Relaxed structures from a DFT study of atomic O adsorbed on Al/Sc-terminated Al3Sc(111)

They can include metastable forms and reference structures, such as a clean host or a free molecule. Learned potentials proposed many of the starting structures, and made any amorphous part.

A slab (Al48OSc16), relaxed in rev-vdW-DF2 with the first 32 atoms held:
65
Lattice="11.5808 0 0 -5.7904 10.0292 0 0 0 22.5" pbc="T T F"
Sc 0 0 6
Al 2.895 0 6
Sc 5.79 0 6
Al 8.686 0 6
Al -1.448 2.507 6
Al 1.448 2.507 6
Al 4.343 2.507 6
Al 7.238 2.507 6
Sc -2.895 5.015 6
Al 0 5.015 6
Sc 2.895 5.015 6
Al 5.79 5.015 6
Al -4.343 7.522 6
Al -1.448 7.522 6
Al 1.448 7.522 6
Al 4.343 7.522 6
Al 1.448 0.836 8.364
Al 4.343 0.836 8.364
Al 7.238 0.836 8.364
Al 10.133 0.836 8.364
Sc 0 3.343 8.364
Al 2.895 3.343 8.364
Sc 5.79 3.343 8.364
Al 8.686 3.343 8.364
Al -1.448 5.85 8.364
Al 1.448 5.85 8.364
Al 4.343 5.85 8.364
Al 7.238 5.85 8.364
Sc -2.895 8.358 8.364
Al 0 8.358 8.364
Sc 2.895 8.358 8.364
Al 5.79 8.358 8.364
Sc 2.883 1.669 10.703
Al 7.22 4.171 10.741
Sc -0.01 6.683 10.7
Sc 5.806 6.7 10.722
Al 4.317 9.186 10.743
Al -0.002 1.717 10.773
Al 5.778 1.704 10.771
Sc 8.676 1.671 10.771
Al -1.419 4.164 10.764
Al 1.428 4.172 10.785
Al 4.37 4.182 10.811
Al -2.891 6.713 10.754
Al 2.906 6.721 10.815
Al -4.324 9.189 10.751
Al -1.491 9.171 10.763
Al 1.462 9.18 10.761
Sc 5.78 -0.001 13.044
Sc 8.677 5.013 13.042
Sc 5.782 10.027 13.04
Al 4.34 2.471 13.174
Sc 2.923 5.035 13.164
Al -1.47 7.525 13.248
Al -4.283 7.562 13.178
Al 1.398 7.554 13.169
Al -1.419 2.533 13.267
Al 1.424 2.505 13.27
Al 7.191 2.531 13.28
Al -0.023 4.988 13.254
Al 5.848 4.986 13.333
Al 4.356 7.593 13.339
Al -2.912 10.004 13.251
Al 2.886 9.972 13.278
O 4.476 5.931 14.12

A slab (Al48OSc16), relaxed in rev-vdW-DF2 with the first 32 atoms held:
65
Lattice="11.5808 0 0 -5.7904 10.0292 0 0 0 22.5" pbc="T T F"
Sc 0 0 6
Al 2.895 0 6
Sc 5.79 0 6
Al 8.686 0 6
Al -1.448 2.507 6
Al 1.448 2.507 6
Al 4.343 2.507 6
Al 7.238 2.507 6
Sc -2.895 5.015 6
Al 0 5.015 6
Sc 2.895 5.015 6
Al 5.79 5.015 6
Al -4.343 7.522 6
Al -1.448 7.522 6
Al 1.448 7.522 6
Al 4.343 7.522 6
Al 1.448 0.836 8.364
Al 4.343 0.836 8.364
Al 7.238 0.836 8.364
Al 10.133 0.836 8.364
Sc 0 3.343 8.364
Al 2.895 3.343 8.364
Sc 5.79 3.343 8.364
Al 8.686 3.343 8.364
Al -1.448 5.85 8.364
Al 1.448 5.85 8.364
Al 4.343 5.85 8.364
Al 7.238 5.85 8.364
Sc -2.895 8.358 8.364
Al 0 8.358 8.364
Sc 2.895 8.358 8.364
Al 5.79 8.358 8.364
Sc 2.891 1.661 10.733
Sc 8.679 1.68 10.714
Al 4.352 4.156 10.744
Al 2.889 6.7 10.697
Al -0.001 1.715 10.766
Al 5.782 1.715 10.767
Al -1.432 4.167 10.752
Al 1.426 4.152 10.751
Al 7.212 4.168 10.755
Al -2.899 6.724 10.771
Sc 0.018 6.687 10.772
Sc 5.764 6.688 10.768
Al -4.334 9.173 10.778
Al -1.468 9.172 10.78
Al 1.478 9.19 10.762
Al 4.298 9.185 10.768
Sc -2.897 5.024 13.049
Sc -0.003 0.028 13.055
Sc 5.788 0.03 13.054
Al -0.049 4.928 13.147
Al 5.829 4.928 13.139
Sc 2.89 5.08 13.09
Al 8.678 0.071 13.24
Al -1.432 2.527 13.245
Al 2.885 0.002 13.29
Al 1.431 2.524 13.286
Al 4.355 2.53 13.272
Al 7.219 2.527 13.253
Al -1.46 7.548 13.306
Al -4.33 7.561 13.296
Al 1.405 7.66 13.298
Al 4.385 7.651 13.312
O 2.889 6.87 14.048
